Relaxed point defects in CdCa4O5 (I4/m)

Each is one defect in a periodic cell, named by the atoms that it adds and removes. Nearby atoms may have rearranged, and its site needn't be the most stable one. Unless it was free, the lattice is the bulk crystal's, which may come from another functional.

Na in place of one Ca atom (Ca31Cd8NaO40, charge +1), relaxed in r2SCAN:
80
Lattice="-7.5415 7.5415 0 -7.5415 -7.5415 0 -7.5415 0 9.5576" pbc="T T T"
Ca -4.621 -1.445 0.02
Ca -10.563 1.409 0.013
O -12.723 3.326 1.488
Ca -8.378 -5.302 2.332
Cd -11.295 -3.755 2.346
Ca -6.714 -2.279 2.305
O -15.056 0.022 2.346
Ca -12.791 0.83 2.296
O -10.56 -6.056 2.372
O -9.005 -3.01 2.357
Ca -14.252 -2.213 2.381
O -12.039 -1.455 2.366
O -4.468 -1.464 2.383
Ca -9.753 -0.775 2.382
O -7.504 -0.01 2.375
Ca -5.269 0.771 2.391
O -10.482 1.504 2.376
Ca -8.25 2.23 2.372
O -6.028 3.024 2.352
O -8.945 4.558 2.352
Ca -9.762 6.81 2.368
O -13.738 2.97 2.519
Cd -11 3.865 2.614
Ca -13.548 -4.529 4.727
O -11.278 -3.758 4.706
Ca -9.016 -2.997 4.732
Ca -12.053 -1.49 4.736
Cd -15.047 0.028 4.744
Ca -10.531 -6.024 4.754
O -14.285 -2.256 4.755
O -6.748 -2.285 4.759
O -17.335 -0.751 4.764
O -9.796 -0.766 4.774
Cd -7.516 -0.004 4.757
O -12.77 0.778 4.754
O -5.238 0.769 4.766
Ca -10.512 1.5 4.771
O -15.824 2.293 4.753
O -8.283 2.298 4.755
O -11.276 3.778 4.809
Ca -8.979 4.566 4.815
Ca -12.059 6.051 4.769
Ca -13.546 3.007 4.858
Cd -11.322 -3.767 6.973
O -13.531 -4.505 7.058
Ca -17.317 -0.763 7.148
O -15.075 0.019 7.134
Ca -12.826 0.759 7.144
O -10.552 1.478 7.143
Ca -8.298 2.247 7.143
Ca -14.282 5.311 7.138
O -12.047 6.051 7.138
Ca -12.824 -6.756 7.162
O -16.547 -3.006 7.155
O -9.07 -3.027 7.19
Ca -14.295 -2.258 7.165
O -12.038 -1.545 7.199
Ca -9.783 -0.768 7.164
O -7.535 -0.003 7.154
O -18.102 1.559 7.198
Ca -15.849 2.256 7.163
O -13.591 3.012 7.179
Cd -11.279 3.773 7.179
Na -13.807 -4.633 9.279
Cd -15.037 -7.487 9.536
O -15.932 -5.31 9.523
Ca -16.566 -3.021 9.536
O -14.355 -2.193 9.502
Ca -19.591 -1.53 9.529
O -9.873 -0.848 9.549
O -17.36 -0.748 9.535
Cd -15.097 0.008 9.531
O -20.315 0.698 9.499
O -12.814 0.758 9.536
Ca -10.563 1.498 9.524
O -15.908 2.324 9.547
Ca -13.544 3 9.543
O -11.302 3.759 9.537
Ca -16.408 4.608 9.537
O -14.281 5.266 9.53

Na in place of one Ca atom (Ca31Cd8NaO40, atomic moments summing to 0.4 μB), loosely relaxed in r2SCAN:
80
Lattice="-7.5415 7.5415 0 -7.5415 -7.5415 0 -7.5415 0 9.5576" pbc="T T T"
O -12.815 3.285 1.559
Ca -8.401 -5.307 2.335
Ca -6.713 -2.298 2.31
O -15.062 0.02 2.348
Ca -12.803 0.849 2.3
O -10.572 -6.053 2.375
Cd -11.297 -3.75 2.37
O -9.019 -3.01 2.357
Ca -14.256 -2.212 2.37
O -12.04 -1.458 2.369
O -4.474 -1.46 2.373
Ca -9.758 -0.769 2.371
O -7.504 -0.016 2.375
Ca -5.27 0.76 2.377
O -10.48 1.491 2.37
Ca -8.248 2.229 2.366
O -6.019 3.023 2.355
O -8.932 4.561 2.353
Ca -9.765 6.808 2.362
Cd -11.007 3.861 2.532
O -13.819 2.946 2.631
Ca -13.536 -4.525 4.736
Ca -9.021 -3 4.748
O -14.288 -2.255 4.746
Cd -15.047 0.029 4.742
O -8.286 2.296 4.743
Ca -10.536 -6.016 4.773
O -11.277 -3.757 4.773
O -6.742 -2.279 4.761
Ca -12.049 -1.497 4.752
O -17.335 -0.757 4.752
O -9.794 -0.76 4.762
Cd -7.513 -0.006 4.752
O -12.769 0.78 4.756
O -5.238 0.764 4.756
Ca -10.516 1.505 4.757
O -15.829 2.289 4.761
O -11.274 3.779 4.774
Ca -8.984 4.561 4.797
Ca -12.055 6.045 4.758
Ca -13.543 3.011 4.887
O -13.589 -4.525 7.032
O -16.551 -3.008 7.147
Ca -17.311 -0.762 7.147
O -15.07 0.019 7.122
O -7.531 0.004 7.144
O -10.548 1.492 7.136
Ca -8.292 2.25 7.139
Ca -14.277 5.317 7.146
O -12.038 6.043 7.133
Ca -12.821 -6.753 7.154
Cd -11.322 -3.769 7.166
O -8.981 -2.997 7.15
Ca -14.29 -2.259 7.154
O -12.058 -1.476 7.162
Ca -9.782 -0.769 7.151
Ca -12.822 0.758 7.151
O -18.079 1.486 7.163
Ca -15.853 2.258 7.161
O -13.577 3.014 7.191
Cd -11.274 3.776 7.173
Na -13.762 -4.61 9.263
Cd -15.041 -7.487 9.53
O -15.923 -5.298 9.526
Ca -16.562 -3.02 9.532
O -14.358 -2.185 9.501
Ca -19.586 -1.524 9.529
O -9.839 -0.806 9.54
O -17.357 -0.748 9.534
Cd -15.09 0.009 9.525
O -20.321 0.687 9.497
O -12.801 0.758 9.537
Ca -10.563 1.501 9.518
O -15.867 2.303 9.544
Ca -13.539 3.006 9.543
O -11.295 3.763 9.541
Ca -16.455 4.59 9.51
O -14.28 5.265 9.534
Ca -12.13 -1.497 9.553
Ca -18.116 1.464 9.55

Na in place of one Ca atom (Ca63Cd16NaO80, charge -1), relaxed in r2SCAN:
160
Lattice="7.5415 -7.5415 -9.5576 -7.5415 -7.5415 -9.5576 7.5415 7.5415 -9.5576" pbc="T T T"
O 7.54 -7.542 -26.276
O 5.26 -8.3 -23.895
Cd 7.544 -7.534 -23.9
Ca 4.542 -6.021 -23.901
O 6.779 -5.26 -23.889
Ca 9.06 -4.534 -23.889
Cd 3.732 -11.323 -21.471
O 3.012 -9.027 -21.507
Ca 5.285 -8.312 -21.503
Ca 2.25 -6.783 -21.501
O 4.531 -6.05 -21.507
Ca 6.774 -5.29 -21.505
O 9.03 -4.53 -21.494
Cd 3.77 -3.77 -21.507
O 6.052 -3.01 -21.505
Ca 8.303 -2.249 -21.504
Cd 0.023 -15.034 -19.116
Na 1.51 -12.073 -19.115
O 0.726 -9.733 -19.115
Ca 2.986 -9.099 -19.115
O 5.265 -8.297 -19.115
O 2.29 -6.773 -19.115
Ca 4.532 -6.031 -19.115
O 6.782 -5.26 -19.115
Ca 1.519 -4.537 -19.115
Ca 9.059 -4.536 -19.115
O 3.775 -3.778 -19.115
Ca 6.022 -3.005 -19.115
O 0.756 -2.289 -19.115
O 8.3 -2.281 -19.115
Ca 3.004 -1.521 -19.115
Ca 10.546 -1.517 -19.115
O 5.264 -0.76 -19.115
O 12.796 -0.766 -19.115
Ca -0.734 -12.821 -16.758
Cd 3.732 -11.323 -16.76
Ca 0.776 -9.821 -16.754
Ca 2.24 0.799 -16.761
O 1.496 -12.064 -16.653
O -1.49 -10.553 -16.726
O 3.012 -9.027 -16.724
Ca 5.285 -8.312 -16.728
O -0.002 -7.536 -16.709
Ca 2.25 -6.783 -16.73
O 4.531 -6.05 -16.724
Ca -0.765 -5.288 -16.723
Ca 6.774 -5.29 -16.726
O 1.489 -4.53 -16.724
O 9.03 -4.53 -16.736
Cd 3.77 -3.77 -16.724
O -1.489 -3.008 -16.727
O 6.051 -3.01 -16.726
Ca 0.767 -2.244 -16.73
Ca 8.303 -2.249 -16.727
O 3.012 -1.495 -16.723
O 10.55 -1.487 -16.727
Ca 5.281 -0.76 -16.73
Ca 12.834 -0.757 -16.73
O 7.538 0.003 -16.723
Ca 9.791 0.766 -16.725
O 4.529 1.489 -16.725
O 12.069 1.492 -16.723
Ca -1.514 -10.547 -14.342
O 0.758 -9.816 -14.33
Ca 3.003 -9.062 -14.341
O -2.284 -8.301 -14.335
O 5.26 -8.3 -14.336
Cd -0.001 -7.545 -14.34
Cd 7.544 -7.534 -14.331
O 2.284 -6.778 -14.335
Ca -3.013 -6.02 -14.331
Ca 4.542 -6.021 -14.33
O -0.762 -5.258 -14.334
O 6.779 -5.26 -14.341
Ca 1.517 -4.535 -14.336
Ca 9.06 -4.534 -14.342
O 3.771 -3.769 -14.335
Ca -1.523 -3.004 -14.332
Ca 6.028 -3.006 -14.332
O 0.76 -2.281 -14.337
O 8.3 -2.274 -14.343
Ca 3.004 -1.512 -14.342
Ca 10.545 -1.52 -14.332
O 5.257 -0.76 -14.338
Cd 7.541 -0.003 -14.333
O 2.281 0.758 -14.332
O 9.826 0.763 -14.338
Ca 4.529 1.521 -14.342
O 6.779 2.283 -14.339
Ca 9.059 3.006 -14.337
O 3.775 3.774 -14.325
O -4.53 -9.036 -11.95
O 7.54 -7.541 -11.955
O 4.527 -6.049 -11.95
O 9.038 -4.523 -12.02
O -1.487 -3.007 -11.951
O 7.539 0.006 -11.964
Ca 6.776 2.254 -11.95
O 3.009 -9.029 -11.946
Ca -2.26 -8.302 -11.943
Ca 5.292 -8.299 -11.943
O -0.003 -7.539 -11.95
Ca 2.25 -6.775 -11.949
Ca -5.301 -6.742 -11.912
O -3.013 -6.052 -11.948
Ca -0.776 -5.285 -11.942
Ca 6.808 -5.279 -11.915
O 1.488 -4.53 -11.947
Cd 3.778 -3.773 -11.943
O 6.051 -3.011 -11.947
Ca 0.766 -2.252 -11.949
Ca 8.318 -2.279 -11.919
O 3.011 -1.49 -11.949
Ca 5.295 -0.769 -11.944
O 0 0.001 -11.947
Ca 2.254 0.764 -11.947
O 4.531 1.49 -11.947
O 9.031 3.011 -11.949
Cd 3.773 3.773 -11.949
O 6.052 4.534 -11.947
Ca 8.308 5.298 -11.943
Cd -0.014 -7.535 -9.558
O -5.252 -6.849 -9.558
O 2.269 -6.784 -9.558
Ca -3.057 -5.997 -9.558
Ca 4.531 -6.025 -9.558
O -0.762 -5.264 -9.558
O 6.719 -5.287 -9.558
Ca 1.515 -4.535 -9.558
O 3.765 -3.77 -9.558
O -3.716 -3.747 -9.558
Ca -1.516 -3.004 -9.558
Ca 6.057 -3.024 -9.558
O 0.767 -2.278 -9.558
Ca 3.014 -1.523 -9.558
O 5.249 -0.759 -9.558
Cd -0.001 -0.001 -9.558
Cd 7.542 0.002 -9.558
O 2.279 0.76 -9.558
Ca 4.536 1.517 -9.558
O 6.781 2.278 -9.558
O 3.771 3.771 -9.558
Ca 6.028 4.544 -9.558
Ca -0.776 -5.285 -7.173
O 1.488 -4.53 -7.169
Cd 3.778 -3.773 -7.172
O -1.487 -3.007 -7.164
Ca 0.765 -2.252 -7.167
O 3.011 -1.49 -7.167
Ca 5.295 -0.769 -7.172
O 0 0.001 -7.168
Ca 2.254 0.764 -7.169
O 4.531 1.49 -7.169
Cd 3.773 3.773 -7.167
O 3.77 -3.769 -4.78
Ca -1.523 -3.004 -4.783
O 0.76 -2.281 -4.778
Ca 3.004 -1.512 -4.773
O 2.281 0.758 -4.784
O 3.775 3.774 -4.79
